Relaxed surfaces of CsRb2CaH5 (Immm)

Miller indices refer to the conventional cell with roughly a = 6.8 Å, b = 13.8 Å, c = 4.4 Å. A slab's termination, or an adsorbate's site, needn't be the most stable one. Unless it was free, the lattice is the bulk crystal's, which may come from another functional.

A (110) slab (6 Ca, 6 Cs, 30 H and 12 Rb atoms), relaxed in r2SCAN+rVV10:
54
Lattice="7.9266 0 0 -2.4937 8.535 0 0 0 34.7121" pbc="T T F"
Cs 6.227 1.835 8.423
H 0.881 0.433 9.121
H -0.302 4.378 9.145
Rb 0.57 7.097 9.826
Rb 1.966 2.909 10.032
H 3.261 8.069 10.508
H 4.65 3.495 10.556
Ca -2.474 8.519 11.228
H -0.574 2.145 11.262
Ca -1.232 4.292 11.256
H -1.776 6.43 11.38
H 2.123 0.612 11.927
H 0.889 4.904 11.924
Rb 3.539 5.683 12.525
Rb 4.787 1.381 12.602
H 5.899 4.042 13.401
H 4.646 8.301 13.377
Cs 0.85 2.559 14.319
Cs -0.393 6.838 14.298
H 3.716 1.087 15.205
H 2.477 5.355 15.184
Rb 4.859 3.739 16.029
Rb 3.613 8 16.024
H 0.828 0.245 16.705
H -0.414 4.508 16.709
H 2.324 2.996 17.349
Ca 2.952 0.862 17.356
Ca 1.705 5.13 17.356
H 1.087 7.264 17.363
H 5.076 1.48 18.007
H 3.824 5.752 18.003
Rb -0.203 2.26 18.689
Rb -1.448 6.521 18.683
H 2.188 0.638 19.507
H 0.933 4.905 19.528
Cs 3.804 3.422 20.415
Cs 2.561 7.701 20.393
H 6.691 1.959 21.335
H 5.438 6.218 21.312
Rb 1.117 0.344 22.11
Rb -0.129 4.577 22.187
H 3.781 1.113 22.786
H 2.521 5.356 22.788
H 5.187 3.83 23.333
Ca 5.884 1.741 23.484
Ca 4.643 5.968 23.456
H 3.984 8.115 23.451
H 0.149 2.191 24.204
H -1.24 6.765 24.157
Rb 1.445 7.351 24.68
Rb 2.841 3.163 24.886
H 5.023 1.292 25.591
H 3.712 5.882 25.567
Cs 5.11 8.425 26.289

A (110) slab (3 Ca, 3 Cs, 15 H and 6 Rb atoms), relaxed in r2SCAN+rVV10 with the first 13 atoms held:
27
Lattice="4.4459 0 0 2.223 7.6085 0 0 0 33.8183" pbc="T T F"
H 4.446 2.281 12.513
Cs 2.223 4.613 13.407
H 4.446 6.946 14.301
Rb 4.446 1.179 15.135
H 4.446 3.941 15.813
H 2.223 6.151 16.462
Ca 4.446 6.151 16.462
H 2.223 0.752 17.112
Rb 2.223 3.514 17.789
H 4.446 5.356 18.624
Cs 4.446 0.08 19.518
H 2.223 2.413 20.411
Rb 4.446 4.255 21.246
H 4.446 4.308 8.437
Rb 2.223 5.823 8.918
H 4.446 0.839 9.909
Ca 4.446 3.081 10.329
H 2.223 3.233 10.601
H 4.446 5.273 11.158
Rb 2.223 0.455 11.616
H 4.446 6.959 22.079
Ca 2.223 1.582 22.534
H 4.446 1.607 22.694
H 2.223 3.756 23.448
Rb 2.223 6.605 24.003
H 2.223 0.861 24.723
Cs 4.446 2.731 25.554

A (010) slab (2 Ca, 2 Cs, 10 H and 4 Rb atoms), relaxed in r2SCAN+rVV10:
18
Lattice="4.4459 0 0 0 6.841 0 0 0 29.0803" pbc="T T F"
Rb 2.223 0 8.348
H 0 1.501 9.417
H 0 5.34 9.417
Cs 2.223 3.42 10.979
H 2.223 0 11.125
Ca 0 0 11.179
H 0 1.579 12.822
H 0 5.262 12.822
Rb 2.223 0 14.117
Rb 0 3.42 14.964
H 2.223 1.842 16.258
H 2.223 4.999 16.258
Ca 2.223 3.42 17.901
H 0 3.42 17.955
Cs 0 0 18.101
H 2.223 1.919 19.664
H 2.223 4.922 19.664
Rb 0 3.42 20.732

A (120) slab (5 Ca, 5 Cs, 25 H and 10 Rb atoms), relaxed in r2SCAN+rVV10:
45
Lattice="4.4459 0 0 0 19.2861 0 0 0 26.6558" pbc="T T F"
Rb 2.223 17.149 8.2
H 0 19.035 8.35
H 0 4.803 8.579
H 0 12.105 8.556
Ca 2.223 12.133 8.623
H 2.223 14.384 8.585
Cs 2.223 2.39 8.671
Rb 2.223 6.924 8.714
H 2.223 9.819 8.708
Rb 0 9.972 10.554
H 0 7.131 10.76
H 2.223 4.821 10.857
Ca 0 4.853 10.897
H 2.223 12.023 10.853
Cs 0 14.505 10.889
H 0 2.544 10.968
H 2.223 17.002 11.018
Rb 0 18.973 11.249
Rb 2.223 2.773 13.032
H 0 4.804 13.198
H 2.223 19.226 13.21
Cs 2.223 7.28 13.328
H 0 16.923 13.328
Ca 2.223 16.923 13.328
H 2.223 14.62 13.446
H 0 9.755 13.458
Rb 2.223 11.787 13.624
Rb 0 14.873 15.407
H 2.223 16.843 15.638
H 0 12.016 15.688
Cs 0 0.055 15.767
H 2.223 2.537 15.803
Ca 0 9.706 15.759
H 2.223 9.738 15.799
H 0 7.429 15.895
Rb 0 4.588 16.101
H 2.223 4.74 17.948
Rb 2.223 7.636 17.942
Ca 2.223 2.426 18.033
Cs 2.223 12.17 17.985
H 2.223 0.175 18.071
H 0 2.454 18.1
H 0 9.757 18.076
H 0 14.81 18.306
Rb 2.223 16.697 18.456

A (001) slab (5 Ca, 5 Cs, 25 H and 10 Rb atoms), relaxed in r2SCAN+rVV10:
45
Lattice="6.841 0 0 0 13.5925 0 0 0 25.2719" pbc="T T F"
H 3.42 6.796 8.026
Rb 3.42 3.655 8.137
Rb 3.42 9.937 8.137
Ca 0 0 8.262
H 1.534 1.673 8.344
H 5.307 1.673 8.344
H 1.534 11.919 8.344
H 5.307 11.919 8.344
Cs 0 6.796 8.484
Ca 3.42 6.796 10.343
H 0 0 10.434
Cs 3.42 0 10.359
Rb 0 2.913 10.43
H 1.827 5.144 10.36
H 5.014 5.144 10.36
H 1.827 8.449 10.36
H 5.014 8.449 10.36
Rb 0 10.679 10.43
Ca 0 0 12.636
H 1.563 1.704 12.636
H 5.278 1.704 12.636
Rb 3.42 3.829 12.636
Cs 0 6.796 12.636
H 3.42 6.796 12.636
Rb 3.42 9.764 12.636
H 1.563 11.888 12.636
H 5.278 11.888 12.636
H 0 0 14.838
Rb 0 2.913 14.842
Rb 0 10.679 14.842
Cs 3.42 0 14.912
H 1.827 5.144 14.911
H 5.014 5.144 14.911
Ca 3.42 6.796 14.928
H 1.827 8.449 14.911
H 5.014 8.449 14.911
Cs 0 6.796 16.788
H 1.534 1.673 16.928
H 5.307 1.673 16.928
H 1.534 11.919 16.928
H 5.307 11.919 16.928
Ca 0 0 17.01
Rb 3.42 3.655 17.135
Rb 3.42 9.937 17.135
H 3.42 6.796 17.246
